Relaxed structures: Fm-3m CoSi2(111) on Pm-3m RbAu(110)

13 cells of CoSi2(111) on 7 of RbAu(110), with [2-31] along [1-1-2]; the film is strained by +2.6% and −0.4% in the plane and −0.6% along its normal. The learned potential PET-MAD placed the film on the substrate, for up to three pairs of terminations. DFT then relaxed up to 6 Å on each side of the interface, with the rest of the substrate held and the rest of the film rigid, and the same atoms of each slab alone.

The interface (56 Au, 52 Co, 56 Rb and 104 Si atoms), relaxed in r2SCAN+rVV10:
268
Lattice="-8.093 5.7226 0 -12.1395 -11.4453 0 0 0 46.08" pbc="T T F"
Rb -16.189 -8.575 6.635
Rb -12.143 -8.575 6.635
Rb -16.189 -2.853 6.635
Rb -12.143 -2.853 6.635
Rb -8.096 -2.853 6.635
Rb -4.05 -2.853 6.635
Rb -8.096 2.87 6.635
Au -18.217 -5.71 6.817
Au -14.17 -5.71 6.817
Au -10.124 -5.71 6.817
Au -6.077 -5.71 6.817
Au -10.124 0.012 6.817
Au -6.077 0.012 6.817
Au -2.031 0.012 6.817
Au -14.165 -8.578 9.488
Au -10.118 -8.578 9.488
Au -14.165 -2.856 9.488
Au -10.118 -2.856 9.488
Au -6.072 -2.856 9.488
Au -10.118 2.867 9.488
Au -6.072 2.867 9.488
Rb -16.189 -5.719 9.568
Rb -12.143 -5.719 9.568
Rb -8.096 -5.719 9.568
Rb -12.143 0.003 9.568
Rb -8.096 0.004 9.568
Rb -4.05 0.003 9.568
Rb -0.003 0.004 9.568
Rb -12.139 -8.584 12.373
Au -18.209 -5.723 12.373
Au -14.163 -5.723 12.373
Au -10.116 -5.723 12.373
Au -6.07 -5.723 12.373
Rb -16.186 -2.861 12.373
Rb -12.139 -2.861 12.373
Rb -8.093 -2.861 12.373
Rb -4.046 -2.861 12.373
Au -10.116 0 12.373
Au -6.07 0 12.373
Au -2.023 0 12.373
Rb -8.093 2.861 12.373
Rb -4.046 2.861 12.373
Au -14.163 -8.584 15.234
Au -10.116 -8.584 15.234
Rb -16.186 -5.723 15.234
Rb -12.139 -5.723 15.234
Rb -8.093 -5.723 15.234
Au -14.163 -2.861 15.234
Au -10.116 -2.861 15.234
Au -6.07 -2.861 15.234
Rb -12.139 0 15.234
Rb -8.093 0 15.234
Rb -4.046 0 15.234
Rb 0 0 15.234
Au -10.116 2.861 15.234
Au -6.07 2.861 15.234
Rb -12.139 -8.584 18.095
Au -18.209 -5.723 18.095
Au -14.163 -5.723 18.095
Au -10.116 -5.723 18.095
Au -6.07 -5.723 18.095
Rb -16.186 -2.861 18.095
Rb -12.139 -2.861 18.095
Rb -8.093 -2.861 18.095
Rb -4.046 -2.861 18.095
Au -10.116 0 18.095
Au -6.07 0 18.095
Au -2.023 0 18.095
Rb -8.093 2.861 18.095
Rb -4.046 2.861 18.095
Au -14.163 -8.584 20.956
Au -10.116 -8.584 20.956
Rb -16.186 -5.723 20.956
Rb -12.139 -5.723 20.956
Rb -8.093 -5.723 20.956
Au -14.163 -2.861 20.956
Au -10.116 -2.861 20.956
Au -6.07 -2.861 20.956
Rb -12.139 0 20.956
Rb -8.093 0 20.956
Rb -4.046 0 20.956
Rb 0 0 20.956
Au -10.116 2.861 20.956
Au -6.07 2.861 20.956
Au -10.03 -5.759 23.643
Au -14.069 -0.053 23.621
Au -18.3 -5.713 23.673
Au -14.186 -5.716 23.674
Au -10.092 -0.002 23.657
Au -6.077 0.047 23.657
Au -2.106 0.007 23.671
Rb -16.171 -2.876 23.802
Rb -12.089 -2.91 23.761
Rb -8.045 -2.89 23.834
Rb -16.199 -8.533 23.909
Rb -12.163 -8.545 23.857
Rb -4.061 -2.886 23.955
Rb -8.123 2.877 23.957
Rb -7.841 -5.833 26.346
Rb -12.016 -5.62 26.302
Rb -12.374 -11.254 26.432
Rb -16.329 -5.539 26.372
Rb -12.022 -0.298 26.416
Rb -8.09 -0.125 26.429
Rb -4.205 0.07 26.472
Au -14.052 -2.975 27.16
Au -10.122 -8.463 27.258
Au -9.837 -2.957 27.265
Au -6.055 -2.789 27.296
Au -14.088 -8.425 27.404
Au -10.287 2.567 27.775
Au -6.42 2.976 27.766
Si -7.916 -2.786 29.031
Si -4.215 -2.321 29.04
Si -11.632 -3.207 29.07
Si -8.496 3.85 29.072
Si -10.993 -9.787 29.187
Si -16.892 -7.167 29.187
Si -13.219 -6.741 29.182
Si -9.496 -6.262 29.218
Si -15.351 -3.635 29.166
Si -10.095 0.392 29.195
Si -6.341 0.823 29.181
Si -2.588 1.257 29.153
Si -13.841 -0.049 29.264
Co -2.424 -0.986 29.648
Co -18.901 -6.273 29.703
Co -11.47 -5.379 29.744
Co -13.592 -2.268 29.734
Co -9.884 -1.82 29.711
Co -6.183 -1.389 29.688
Co -12.959 -8.926 29.841
Co -9.228 -8.459 29.779
Co -15.178 -5.822 29.754
Co -7.745 -4.928 29.773
Co -12.086 1.261 29.8
Co -8.338 1.7 29.798
Co -4.58 2.105 29.804
Si -11.24 -7.572 30.531
Si -17.162 -4.941 30.513
Si -13.429 -4.474 30.515
Si -9.72 -4.018 30.52
Si -5.987 -3.567 30.528
Si -15.596 -1.409 30.513
Si -11.855 -0.962 30.499
Si -8.138 -0.522 30.491
Si -4.395 -0.111 30.478
Si -0.669 0.313 30.493
Si -14.966 -8.021 30.557
Si -10.329 2.583 30.584
Si -6.582 2.999 30.593
Si -18.918 -6.258 32.026
Si -11.453 -5.371 32.048
Si -13.618 -2.289 32.039
Si -9.887 -1.845 32.023
Si -6.16 -1.407 32.008
Si -2.424 -0.973 31.996
Si -12.998 -8.905 32.094
Si -9.262 -8.459 32.064
Si -15.182 -5.816 32.053
Si -7.722 -4.924 32.061
Si -12.078 1.243 32.073
Si -8.338 1.677 32.072
Si -4.594 2.105 32.075
Co -14.981 -8.006 32.814
Co -11.243 -7.559 32.799
Co -17.171 -4.928 32.786
Co -13.434 -4.476 32.787
Co -9.705 -4.032 32.791
Co -5.969 -3.59 32.795
Co -15.603 -1.398 32.788
Co -11.87 -0.955 32.78
Co -8.137 -0.518 32.776
Co -4.4 -0.092 32.768
Co -0.672 0.338 32.777
Co -10.32 2.572 32.816
Co -6.577 3.003 32.822
Si -11.062 -9.765 33.532
Si -16.969 -7.109 33.539
Si -13.232 -6.663 33.537
Si -9.498 -6.222 33.529
Si -15.419 -3.593 33.533
Si -11.686 -3.143 33.534
Si -7.954 -2.701 33.533
Si -4.216 -2.265 33.54
Si -13.857 -0.063 33.527
Si -10.122 0.373 33.533
Si -6.383 0.801 33.53
Si -2.652 1.234 33.53
Si -8.568 3.892 33.544
Si -14.982 -7.998 35.088
Si -11.247 -7.558 35.088
Si -17.161 -4.917 35.088
Si -13.426 -4.476 35.088
Si -9.691 -4.036 35.088
Si -5.955 -3.596 35.088
Si -15.605 -1.395 35.088
Si -11.87 -0.955 35.088
Si -8.134 -0.515 35.088
Si -4.399 -0.074 35.088
Si -0.664 0.366 35.088
Si -10.313 2.567 35.088
Si -6.578 3.007 35.088
Co -11.06 -9.749 35.832
Co -16.974 -7.107 35.832
Co -13.239 -6.667 35.832
Co -9.504 -6.227 35.832
Co -15.418 -3.586 35.832
Co -11.683 -3.146 35.832
Co -7.948 -2.705 35.832
Co -4.212 -2.265 35.832
Co -13.862 -0.064 35.832
Co -10.127 0.376 35.832
Co -6.391 0.816 35.832
Co -2.656 1.256 35.832
Co -8.57 3.898 35.832
Si -13.042 -8.858 36.586
Si -9.307 -8.418 36.586
Si -18.956 -6.217 36.586
Si -15.221 -5.777 36.586
Si -11.486 -5.336 36.586
Si -7.751 -4.896 36.586
Si -13.665 -2.255 36.586
Si -9.93 -1.815 36.586
Si -6.194 -1.375 36.586
Si -2.459 -0.934 36.586
Si -12.109 1.267 36.586
Si -8.373 1.707 36.586
Si -4.638 2.147 36.586
Si -11.054 -9.754 38.132
Si -16.968 -7.113 38.132
Si -13.233 -6.673 38.132
Si -9.498 -6.232 38.132
Si -15.412 -3.591 38.132
Si -11.676 -3.151 38.132
Si -7.941 -2.711 38.132
Si -4.206 -2.271 38.132
Si -13.855 -0.07 38.132
Si -10.12 0.371 38.132
Si -6.385 0.811 38.132
Si -2.649 1.251 38.132
Si -8.564 3.892 38.132
Co -13.039 -8.867 38.879
Co -9.304 -8.427 38.879
Co -18.953 -6.226 38.879
Co -15.218 -5.785 38.879
Co -11.483 -5.345 38.879
Co -7.748 -4.905 38.879
Co -13.662 -2.264 38.879
Co -9.927 -1.824 38.879
Co -6.191 -1.383 38.879
Co -2.456 -0.943 38.879
Co -12.105 1.258 38.879
Co -8.37 1.698 38.879
Co -4.635 2.138 38.879
Si -15.022 -7.976 39.485
Si -11.286 -7.536 39.485
Si -7.551 -7.096 39.485
Si -17.201 -4.894 39.485
Si -13.465 -4.454 39.485
Si -9.73 -4.014 39.485
Si -5.995 -3.574 39.485
Si -11.909 -0.933 39.485
Si -8.174 -0.493 39.485
Si -4.439 -0.052 39.485
Si -0.703 0.388 39.485
Si -10.353 2.589 39.485
Si -6.617 3.029 39.485

The strained slab of Fm-3m CoSi2(111) alone (52 Co and 104 Si atoms), relaxed in r2SCAN+rVV10:
156
Lattice="-8.093 5.7226 0 -12.1395 -11.4453 0 0 0 24" pbc="T T F"
Si -11.025 -9.783 6.837
Si -16.939 -7.142 6.837
Si -13.204 -6.701 6.837
Si -9.469 -6.261 6.837
Si -15.383 -3.62 6.837
Si -11.648 -3.18 6.837
Si -7.913 -2.74 6.837
Si -4.177 -2.299 6.837
Si -13.827 -0.099 6.837
Si -10.091 0.342 6.838
Si -6.356 0.782 6.837
Si -2.621 1.222 6.837
Si -8.535 3.863 6.838
Co -13.008 -8.898 7.463
Co -9.273 -8.458 7.463
Co -18.923 -6.257 7.463
Co -15.187 -5.816 7.463
Co -11.452 -5.376 7.463
Co -7.717 -4.936 7.463
Co -13.631 -2.295 7.463
Co -9.896 -1.855 7.463
Co -6.16 -1.414 7.463
Co -2.425 -0.974 7.463
Co -12.075 1.227 7.463
Co -8.339 1.667 7.463
Co -4.604 2.107 7.463
Si -14.99 -8.007 8.191
Si -11.255 -7.567 8.191
Si -17.169 -4.926 8.191
Si -13.434 -4.485 8.191
Si -9.699 -4.045 8.191
Si -5.964 -3.605 8.191
Si -15.613 -1.404 8.191
Si -11.878 -0.964 8.191
Si -8.142 -0.524 8.191
Si -4.407 -0.083 8.191
Si -0.672 0.357 8.191
Si -10.321 2.558 8.191
Si -6.586 2.998 8.191
Si -13.014 -8.896 9.737
Si -9.279 -8.456 9.737
Si -18.928 -6.255 9.737
Si -15.193 -5.815 9.737
Si -11.458 -5.375 9.737
Si -7.723 -4.935 9.737
Si -13.637 -2.293 9.737
Si -9.902 -1.853 9.737
Si -6.166 -1.413 9.737
Si -2.431 -0.973 9.737
Si -12.08 1.228 9.737
Si -8.345 1.668 9.737
Si -4.61 2.109 9.737
Co -14.997 -8.004 10.488
Co -11.262 -7.564 10.488
Co -17.176 -4.923 10.488
Co -13.44 -4.483 10.488
Co -9.705 -4.043 10.488
Co -5.97 -3.602 10.488
Co -15.619 -1.401 10.488
Co -11.884 -0.961 10.488
Co -8.149 -0.521 10.488
Co -4.414 -0.081 10.488
Co -0.678 0.36 10.488
Co -10.328 2.561 10.488
Co -6.593 3.001 10.488
Si -11.069 -9.756 11.207
Si -16.983 -7.115 11.207
Si -13.248 -6.675 11.207
Si -9.512 -6.234 11.207
Si -15.426 -3.593 11.207
Si -11.691 -3.153 11.207
Si -7.956 -2.713 11.207
Si -4.221 -2.272 11.207
Si -13.87 -0.071 11.207
Si -10.135 0.369 11.208
Si -6.4 0.809 11.208
Si -2.664 1.249 11.207
Si -8.578 3.89 11.208
Si -14.99 -8.001 12.774
Si -11.255 -7.56 12.774
Si -17.169 -4.919 12.774
Si -13.434 -4.479 12.774
Si -9.698 -4.039 12.774
Si -5.963 -3.599 12.774
Si -15.612 -1.398 12.774
Si -11.877 -0.957 12.774
Si -8.142 -0.517 12.774
Si -4.407 -0.077 12.774
Si -0.671 0.363 12.774
Si -10.321 2.564 12.774
Si -6.586 3.005 12.774
Co -11.068 -9.751 13.518
Co -16.982 -7.11 13.518
Co -13.247 -6.67 13.518
Co -9.512 -6.229 13.518
Co -15.426 -3.588 13.518
Co -11.691 -3.148 13.518
Co -7.955 -2.708 13.518
Co -4.22 -2.268 13.518
Co -13.869 -0.067 13.518
Co -10.134 0.373 13.518
Co -6.399 0.814 13.518
Co -2.664 1.254 13.518
Co -8.578 3.895 13.518
Si -13.05 -8.861 14.272
Si -9.315 -8.42 14.272
Si -18.964 -6.219 14.272
Si -15.229 -5.779 14.272
Si -11.494 -5.339 14.272
Si -7.758 -4.899 14.272
Si -13.673 -2.257 14.272
Si -9.937 -1.817 14.272
Si -6.202 -1.377 14.272
Si -2.467 -0.937 14.272
Si -12.116 1.264 14.272
Si -8.381 1.704 14.272
Si -4.646 2.144 14.272
Si -11.062 -9.757 15.818
Si -16.976 -7.115 15.818
Si -13.24 -6.675 15.818
Si -9.505 -6.235 15.818
Si -15.419 -3.594 15.818
Si -11.684 -3.154 15.818
Si -7.949 -2.713 15.818
Si -4.214 -2.273 15.818
Si -13.863 -0.072 15.818
Si -10.128 0.368 15.818
Si -6.393 0.808 15.818
Si -2.657 1.248 15.818
Si -8.571 3.89 15.818
Co -13.047 -8.869 16.564
Co -9.312 -8.429 16.564
Co -18.961 -6.228 16.564
Co -15.226 -5.788 16.564
Co -11.491 -5.348 16.564
Co -7.755 -4.908 16.564
Co -13.669 -2.266 16.564
Co -9.934 -1.826 16.564
Co -6.199 -1.386 16.564
Co -2.464 -0.946 16.564
Co -12.113 1.255 16.564
Co -8.378 1.696 16.564
Co -4.643 2.136 16.564
Si -15.029 -7.978 17.171
Si -11.294 -7.538 17.171
Si -7.559 -7.098 17.171
Si -17.208 -4.897 17.171
Si -13.473 -4.457 17.171
Si -9.738 -4.017 17.171
Si -6.003 -3.576 17.171
Si -11.917 -0.935 17.171
Si -8.181 -0.495 17.171
Si -4.446 -0.055 17.171
Si -0.711 0.385 17.171
Si -10.36 2.586 17.171
Si -6.625 3.027 17.171
